Relaxed surfaces of Ca2PdH4 (Pnma)

Miller indices refer to the conventional cell with roughly a = 7.1 Å, b = 5.3 Å, c = 9.1 Å. A slab's termination, or an adsorbate's site, needn't be the most stable one. Unless it was free, the lattice is the bulk crystal's, which may come from another functional.

A (010) slab (16 Ca, 32 H and 8 Pd atoms), relaxed in r2SCAN:
56
Lattice="7.16 0 0 0 9.2017 0 0 0 25.1827" pbc="T T F"
H 5.728 1.23 7.533
H 2.148 3.371 7.533
H 0.047 5.284 8.099
H 3.627 8.519 8.099
Ca 3.64 1.756 8.467
Ca 0.06 2.845 8.467
Ca 2.579 5.326 8.697
Ca 6.159 8.476 8.697
H 1.328 0.86 8.755
H 4.908 3.741 8.755
Pd 5.738 5.399 8.943
Pd 2.158 8.404 8.943
H 6.157 1.409 9.937
H 2.577 3.192 9.937
H 4.556 6.014 9.942
H 0.976 7.789 9.942
Ca 1.127 0.842 11.238
Ca 4.707 3.759 11.238
H 3.557 0.829 11.25
Pd 5.284 0.77 11.268
Pd 1.704 3.831 11.268
H 7.137 3.772 11.25
H 2.33 5.501 11.302
Ca 7.154 6.221 11.34
Ca 3.574 7.582 11.34
H 5.91 8.301 11.302
H 4.941 6.038 12.405
H 1.361 7.765 12.405
H 5.799 1.437 12.778
H 2.219 3.164 12.778
Ca 3.586 1.62 13.842
Ca 0.006 2.981 13.842
H 1.25 0.9 13.881
H 4.83 3.7 13.881
H 0.023 5.43 13.933
Ca 2.453 5.443 13.945
Pd 5.456 5.371 13.915
Pd 1.876 8.432 13.915
H 3.603 8.373 13.933
Ca 6.033 8.359 13.945
H 6.184 1.413 15.24
H 2.604 3.188 15.24
H 4.583 6.01 15.245
H 1.003 7.792 15.245
Pd 5.002 0.798 16.239
Pd 1.422 3.803 16.239
H 2.252 5.461 16.427
H 5.832 8.342 16.427
Ca 1.001 0.725 16.486
Ca 4.581 3.875 16.486
Ca 7.1 6.357 16.715
Ca 3.52 7.445 16.715
H 3.533 0.683 17.084
H 7.113 3.918 17.084
H 5.012 5.831 17.65
H 1.432 7.972 17.65

A (001) slab (16 Ca, 32 H and 8 Pd atoms), relaxed in r2SCAN:
56
Lattice="5.2383 0 0 0 7.16 0 0 0 31.9765" pbc="T T F"
Ca 1.31 3.242 7.624
H 0.121 1.159 7.759
H 2.498 1.159 7.759
H 3.929 3.679 7.928
H 1.31 5.557 8.055
Ca 3.929 6.23 8.33
Pd 3.929 1.935 8.363
Pd 1.31 5.264 9.817
Ca 1.31 1.056 9.956
H 3.929 1.351 10.028
H 1.31 3.529 10.013
H 2.734 6.021 10.461
H 5.123 6.021 10.461
Ca 3.929 3.68 10.639
Ca 3.929 0.101 12.127
H 2.766 2.379 12.27
H 5.092 2.379 12.27
H 3.929 4.908 12.76
H 1.31 7.137 12.791
Pd 1.31 1.722 12.928
Ca 1.31 4.676 12.858
Ca 3.929 2.5 14.518
Pd 3.929 5.459 14.463
H 3.929 0.047 14.565
H 1.31 2.296 14.614
H 0.15 4.817 15.114
H 2.469 4.817 15.114
Ca 1.31 7.098 15.263
Ca 1.31 3.518 16.714
H 0.15 1.237 16.862
H 2.469 1.237 16.862
H 3.929 3.627 17.412
H 1.31 5.876 17.363
Pd 3.929 1.879 17.514
Ca 3.929 6.08 17.458
Pd 1.31 5.302 19.048
Ca 1.31 1.096 19.119
H 3.929 1.328 19.216
H 1.31 3.557 19.186
H 2.766 5.959 19.706
H 5.092 5.959 19.706
Ca 3.929 3.681 19.849
Ca 3.929 0.1 21.338
H 2.734 2.441 21.515
H 5.123 2.441 21.515
H 3.929 4.931 21.949
Ca 1.31 4.636 22.021
H 1.31 7.109 21.963
Pd 1.31 1.684 22.159
Ca 3.929 2.65 23.646
Pd 3.929 5.515 23.614
H 1.31 1.977 23.921
H 3.929 0.099 24.048
H 0.121 4.739 24.217
H 2.498 4.739 24.217
Ca 1.31 6.822 24.353

A (210) slab (32 Ca, 64 H and 16 Pd atoms), relaxed in r2SCAN:
112
Lattice="9.2017 0 0 0 12.6895 0 0 0 26.2197" pbc="T T F"
H 6.668 3.086 7.271
H 7.135 9.431 7.271
H 3.358 0.328 7.911
H 0.449 2.685 7.909
H 1.243 6.673 7.911
H 4.152 9.03 7.909
H 3.788 5.202 7.995
H 0.813 11.547 7.995
Pd 7.909 2.246 8.063
Ca 6.194 5.284 8.061
Pd 5.894 8.59 8.063
Ca 7.609 11.628 8.061
Ca 5.009 1.708 8.601
Ca 8.793 8.053 8.601
Ca 1.111 4.602 8.847
Ca 3.489 10.947 8.847
Ca 1.458 1.037 9.22
H 8.206 0.961 9.163
H 5.597 7.305 9.163
Ca 3.143 7.382 9.22
H 3.072 2.748 9.337
H 1.528 9.093 9.337
H 8.058 5.278 9.449
H 5.745 11.623 9.449
Pd 3.9 4.341 9.465
Pd 0.7 10.686 9.465
H 5.554 3.918 9.944
H 8.249 10.262 9.944
H 3.656 0.265 10.526
H 0.945 6.61 10.526
H 0.818 3.062 10.749
H 3.783 9.407 10.749
Ca 7.586 3.098 10.777
Ca 6.217 9.443 10.777
H 3.181 4.843 10.932
Pd 8.418 6.21 10.882
H 1.42 11.188 10.932
Pd 5.385 12.555 10.882
H 5.962 1.446 11.257
H 7.841 7.791 11.257
Ca 5.386 5.871 11.558
Ca 8.417 12.216 11.558
Ca 3.666 2.501 11.839
Ca 0.935 8.846 11.839
H 1.404 0.561 12.167
Pd 0.731 2.147 12.219
H 3.196 6.906 12.167
Pd 3.87 8.492 12.219
H 8.276 5.265 12.367
H 5.527 11.61 12.367
Ca 1.544 5.266 12.474
Ca 3.057 11.611 12.474
H 8.255 1.8 12.72
H 6.05 3.331 12.678
H 5.548 8.144 12.72
H 7.753 9.676 12.678
H 1.449 3.013 13.542
H 3.654 4.545 13.5
H 3.152 9.358 13.542
H 0.947 10.89 13.5
Ca 6.145 1.078 13.745
Ca 7.658 7.423 13.745
H 3.675 1.08 13.853
H 0.926 7.425 13.853
Pd 5.332 4.197 14.001
Pd 8.47 10.542 14.001
H 6.005 5.783 14.052
H 7.797 12.128 14.052
Ca 8.267 3.844 14.381
Ca 5.536 10.189 14.381
Ca 0.785 0.474 14.662
Ca 3.816 6.818 14.662
H 1.361 4.899 14.963
H 3.24 11.244 14.963
Pd 3.817 0.135 15.338
H 7.782 1.501 15.287
Pd 0.784 6.48 15.338
H 6.021 7.846 15.287
Ca 2.985 3.246 15.443
Ca 1.616 9.591 15.443
H 5.418 3.282 15.471
H 8.384 9.627 15.471
H 8.257 6.08 15.694
H 5.546 12.425 15.694
H 0.953 2.427 16.276
H 3.648 8.772 16.276
H 3.457 1.067 16.771
Pd 8.501 2.004 16.755
H 1.144 7.412 16.771
Pd 5.301 8.349 16.755
H 7.673 3.596 16.883
H 6.129 9.941 16.883
Ca 6.059 5.308 17
Ca 7.744 11.652 17
H 3.605 5.384 17.056
H 0.996 11.729 17.056
Ca 5.712 1.743 17.372
Ca 8.09 8.088 17.372
Ca 0.409 4.637 17.618
Ca 4.192 10.982 17.618
Ca 1.593 1.061 18.159
H 8.389 1.143 18.225
Pd 3.308 4.099 18.157
Ca 3.008 7.406 18.159
H 5.414 7.488 18.225
Pd 1.293 10.444 18.157
H 5.05 3.66 18.311
H 7.959 6.017 18.308
H 8.753 10.004 18.311
H 5.844 12.362 18.308
H 2.067 3.259 18.949
H 2.534 9.603 18.949

A (100) slab (32 Ca, 64 H and 16 Pd atoms), relaxed in r2SCAN:
112
Lattice="9.2017 0 0 0 10.4766 0 0 0 29.4582" pbc="T T F"
H 8.805 4.052 7.534
H 8.917 8.898 7.536
Ca 1.968 3.713 7.791
Ca 2.044 9.366 7.82
H 2.174 1.262 8.069
H 2.436 5.959 8.241
Ca 5.941 4.127 8.748
H 5.128 0.57 8.81
Ca 5.971 8.883 8.756
H 3.898 3.126 8.864
H 5.48 6.434 8.893
H 3.706 8.372 8.905
Pd 3.58 1.372 9.098
Pd 8.697 3.854 9.228
Pd 3.723 6.61 9.178
Pd 8.768 9.096 9.226
Ca 0.639 6.474 9.927
H 7.683 2.601 9.987
H 1.081 3.826 9.967
H 1.123 9.238 9.991
H 7.762 10.355 10.011
Ca 0.594 1.269 10.064
H 7.755 5.146 10.102
H 7.773 7.83 10.079
H 3.559 1.228 10.838
H 3.696 6.468 10.925
Ca 6.08 1.211 11.007
H 5.514 3.966 11.049
Ca 3.068 3.91 11.059
Ca 3.072 9.106 11.101
H 5.536 9.103 11.066
Ca 6.174 6.498 11.22
Ca 8.369 3.867 12.193
Ca 8.406 9.119 12.192
H 8.36 1.25 12.344
H 1.511 2.73 12.439
H 1.471 5.007 12.421
H 8.322 6.507 12.416
H 1.514 7.983 12.479
H 1.538 10.265 12.499
Pd 5.366 3.859 12.797
Pd 5.379 9.129 12.816
Pd 0.818 1.265 13.008
Pd 0.821 6.492 12.962
H 6.081 0.124 13.349
H 6.084 2.4 13.334
H 3.722 3.885 13.444
H 6.055 5.318 13.43
H 6.045 7.658 13.431
H 3.746 9.119 13.495
Ca 3.779 1.27 13.609
Ca 3.757 6.492 13.617
Ca 1.54 3.878 14.631
H 8.32 3.883 14.64
H 8.356 9.112 14.605
Ca 7.634 1.253 14.716
H 0.862 6.483 14.738
Ca 7.646 6.502 14.736
Ca 1.566 9.119 14.671
H 0.848 1.27 14.772
Ca 5.436 3.88 15.752
Ca 5.414 9.116 15.774
H 5.46 1.265 15.901
H 3.141 2.704 15.941
H 3.143 5.044 15.936
H 5.456 6.488 15.914
H 3.116 7.972 16.019
H 3.105 10.246 16.075
Pd 8.369 3.877 16.415
Pd 8.378 9.118 16.37
Pd 3.825 1.242 16.57
Pd 3.815 6.504 16.57
H 7.664 0.108 16.911
H 7.706 2.385 16.925
H 7.704 5.368 16.931
H 7.662 7.648 16.902
H 0.871 3.878 16.956
H 0.833 9.108 17.038
Ca 0.812 1.251 17.179
Ca 0.798 6.497 17.19
Ca 3.021 3.873 18.154
Ca 6.123 1.292 18.305
H 3.683 1.356 18.321
H 3.652 6.481 18.316
Ca 6.121 6.484 18.287
Ca 3.111 9.07 18.372
H 5.501 3.847 18.457
H 5.63 9.087 18.534
H 1.437 2.527 19.274
H 1.418 5.21 19.297
Ca 8.599 9.123 19.312
H 8.114 1.208 19.395
H 8.066 6.62 19.401
H 1.43 7.734 19.367
H 1.514 10.458 19.395
Ca 8.553 3.858 19.45
Pd 0.493 1.235 20.144
Pd 5.472 3.988 20.203
Pd 0.426 6.476 20.156
Pd 5.611 9.231 20.275
H 5.293 0.508 20.504
H 3.714 3.812 20.483
H 5.486 5.751 20.482
Ca 3.25 1.506 20.625
Ca 3.222 6.26 20.623
H 4.066 8.425 20.565
H 6.76 3.346 21.144
H 7.017 9.12 21.304
Ca 7.221 1.097 21.578
Ca 7.15 6.748 21.564
H 0.385 1.432 21.838
H 0.276 6.278 21.846
